Relaxed point defects in HfAlRu2 (Fm-3m)

Each is one defect in a periodic cell, named by the atoms that it adds and removes. Nearby atoms may have rearranged, and its site needn't be the most stable one. Unless it was free, the lattice is the bulk crystal's, which may come from another functional.

One Ru vacancy (Al16Hf16Ru31), relaxed in r2SCAN:
63
Lattice="-6.2296 6.2296 -6.2296 6.2296 6.2296 -6.2296 6.2296 -6.2296 -6.2296" pbc="T T T"
Ru 4.696 4.696 -17.129
Al 3.118 3.118 -15.568
Al 6.168 6.168 -15.512
Ru 4.648 1.555 -13.992
Ru 1.555 4.648 -13.992
Ru 4.631 4.631 -13.975
Al 6.224 3.118 -12.463
Al 3.118 6.224 -12.463
Hf 0.081 0.081 -12.378
Hf 3.034 3.034 -12.378
Hf 6.214 6.214 -12.443
Ru 4.648 -1.533 -10.904
Ru 4.693 1.557 -10.902
Ru 7.787 1.557 -10.902
Ru 10.881 1.557 -10.902
Ru -1.533 4.648 -10.904
Ru 4.648 4.648 -10.899
Ru 1.557 4.693 -10.902
Ru 1.557 7.787 -10.902
Ru 1.557 10.881 -10.902
Hf 3.034 0.081 -9.425
Hf 0.081 3.034 -9.425
Al 3.118 -3.109 -9.341
Al 6.224 -0.004 -9.341
Hf 9.329 -0.015 -9.329
Al -3.109 3.118 -9.341
Hf 6.245 3.13 -9.329
Al 3.176 3.176 -9.283
Al -0.004 6.224 -9.341
Hf 3.13 6.245 -9.329
Al 6.226 6.226 -9.339
Hf -0.015 9.329 -9.329
Ru 4.696 -4.67 -7.763
Ru 1.555 -1.533 -7.811
Ru 4.631 -1.516 -7.828
Ru -1.533 1.555 -7.811
Ru 1.557 1.557 -7.766
Ru 4.648 1.56 -7.811
Ru 7.787 1.557 -7.787
Ru -1.516 4.631 -7.828
Ru 1.56 4.648 -7.811
Ru -4.67 4.696 -7.763
Ru 1.557 7.787 -7.787
Ru 4.713 4.713 -7.746
Al 6.168 -3.053 -6.291
Al -3.053 6.168 -6.291
Hf 3.099 -3.099 -6.245
Al 3.118 -0.004 -6.235
Hf 6.214 0.016 -6.245
Hf -3.099 3.099 -6.245
Al -0.004 3.118 -6.235
Hf 3.13 3.13 -6.214
Al 6.226 3.12 -6.233
Hf 0.016 6.214 -6.245
Al 3.12 6.226 -6.233
Ru 1.557 -1.557 -4.672
Ru -1.557 1.557 -4.672
Ru 1.557 1.557 -4.672
Ru 4.672 1.557 -4.672
Ru 1.557 4.672 -4.672
Hf 3.13 -0.015 -3.131
Hf -0.015 3.13 -3.131
Ru 1.557 1.557 -1.578

One Hf vacancy (Al16Hf15Ru32), relaxed in r2SCAN:
63
Lattice="-6.2296 6.2296 -6.2296 6.2296 6.2296 -6.2296 6.2296 -6.2296 -6.2296" pbc="T T T"
Ru 4.673 4.66 -14.019
Al 6.232 3.104 -12.461
Al 3.126 6.228 -12.461
Al 3.171 0.05 -12.409
Hf 3.126 3.12 -12.446
Ru 1.474 -1.473 -10.967
Ru 1.533 1.512 -10.947
Ru 4.716 1.59 -10.869
Ru 7.799 1.564 -10.895
Ru 1.57 4.67 -10.902
Ru 4.697 4.67 -10.869
Ru 1.56 7.82 -10.926
Al 6.232 -0.002 -9.355
Hf 9.379 -0.018 -9.378
Hf 0.018 3.081 -9.378
Al 0.002 6.228 -9.355
Hf 3.11 6.243 -9.355
Al 0.006 -0.006 -9.314
Hf 3.126 0.013 -9.339
Al 3.124 3.112 -9.348
Hf 6.304 3.177 -9.282
Hf -0.013 9.334 -9.339
Ru 1.569 -1.568 -7.8
Ru 4.673 -1.56 -7.799
Ru 7.798 -1.57 -7.798
Ru 7.808 1.54 -7.808
Ru -1.564 1.564 -7.798
Ru 1.57 1.557 -7.79
Ru 4.697 1.59 -7.789
Ru -1.539 4.651 -7.808
Ru 1.57 4.661 -7.798
Ru -1.59 7.762 -7.789
Ru 1.56 7.787 -7.799
Ru 7.703 -4.738 -7.703
Ru 4.738 4.756 -7.703
Hf -3.176 3.177 -6.303
Hf 3.149 -3.149 -6.247
Al 6.236 -3.084 -6.235
Hf 0.001 -0.001 -6.237
Al 3.126 -0.002 -6.231
Hf 6.231 -0.008 -6.23
Al 0.002 3.104 -6.231
Hf 3.11 3.104 -6.216
Al 6.18 3.059 -6.179
Hf 0.008 6.229 -6.23
Al 3.085 6.224 -6.235
Ru 4.823 -4.823 -4.823
Ru 1.579 -1.578 -4.69
Ru 4.666 -1.569 -4.665
Ru -1.59 1.59 -4.716
Ru -1.59 4.67 -4.697
Ru 1.56 4.66 -4.673
Ru 4.718 4.697 -4.718
Ru 1.56 1.533 -4.639
Ru 4.64 1.514 -4.639
Al 3.202 -3.201 -3.201
Al -0.05 0.05 -3.171
Hf 3.053 -0.074 -3.053
Al -3.111 3.112 -3.123
Hf -0.013 3.12 -3.125
Al 3.119 3.106 -3.118
Ru -1.511 1.512 -1.533
Ru 0.226 -0.225 -0.225

One Al vacancy (Al15Hf16Ru32), relaxed in r2SCAN:
63
Lattice="-6.2296 6.2296 -6.2296 6.2296 6.2296 -6.2296 6.2296 -6.2296 -6.2296" pbc="T T T"
Al 6.217 6.217 -15.574
Ru 1.565 1.565 -14.011
Ru 4.665 1.565 -14.011
Ru 1.565 4.665 -14.011
Ru 4.665 4.665 -14.011
Al 6.242 3.115 -12.472
Al 3.115 6.242 -12.472
Al 9.344 0.012 -12.447
Hf 3.115 3.115 -12.414
Al 0.012 9.344 -12.447
Ru 1.565 -1.552 -10.895
Ru 4.665 -1.552 -10.895
Ru 1.525 1.525 -10.934
Ru 4.704 1.525 -10.934
Ru -1.552 1.565 -10.895
Ru 7.781 1.565 -10.895
Ru -1.552 4.665 -10.895
Ru 1.525 4.704 -10.934
Ru 4.704 4.704 -10.934
Ru 7.781 4.665 -10.895
Ru 1.565 7.781 -10.895
Ru 4.665 7.781 -10.895
Hf 3.115 0.046 -9.344
Al 6.242 -0.012 -9.344
Hf 9.344 0 -9.344
Hf 0.046 3.115 -9.344
Hf 6.184 3.115 -9.344
Al -0.012 6.242 -9.344
Hf 3.115 6.184 -9.344
Hf 0 9.344 -9.344
Ru 1.565 -1.552 -7.794
Ru 4.665 -1.552 -7.794
Ru 1.525 1.525 -7.755
Ru 4.704 1.525 -7.755
Ru -1.552 1.565 -7.794
Ru 7.781 1.565 -7.794
Ru -1.552 4.665 -7.794
Ru 1.525 4.704 -7.755
Ru 4.704 4.704 -7.755
Ru 7.781 4.665 -7.794
Ru 1.565 7.781 -7.794
Ru 4.665 7.781 -7.794
Hf 3.115 3.115 -6.275
Hf 3.115 -3.115 -6.23
Al 6.217 -3.115 -6.242
Hf 0 0 -6.23
Al 3.115 -0.012 -6.217
Hf 6.23 0 -6.23
Hf -3.115 3.115 -6.23
Al -0.012 3.115 -6.217
Al -3.115 6.217 -6.242
Hf 0 6.23 -6.23
Ru 1.565 1.565 -4.678
Ru 4.665 1.565 -4.678
Ru 1.565 4.665 -4.678
Ru 4.665 4.665 -4.678
Al 3.115 -3.115 -3.115
Al 0.012 0.012 -3.115
Hf 3.115 0 -3.115
Al -3.115 3.115 -3.115
Hf 0 3.115 -3.115
Al 3.115 3.115 -3.115
Hf 0 0 0
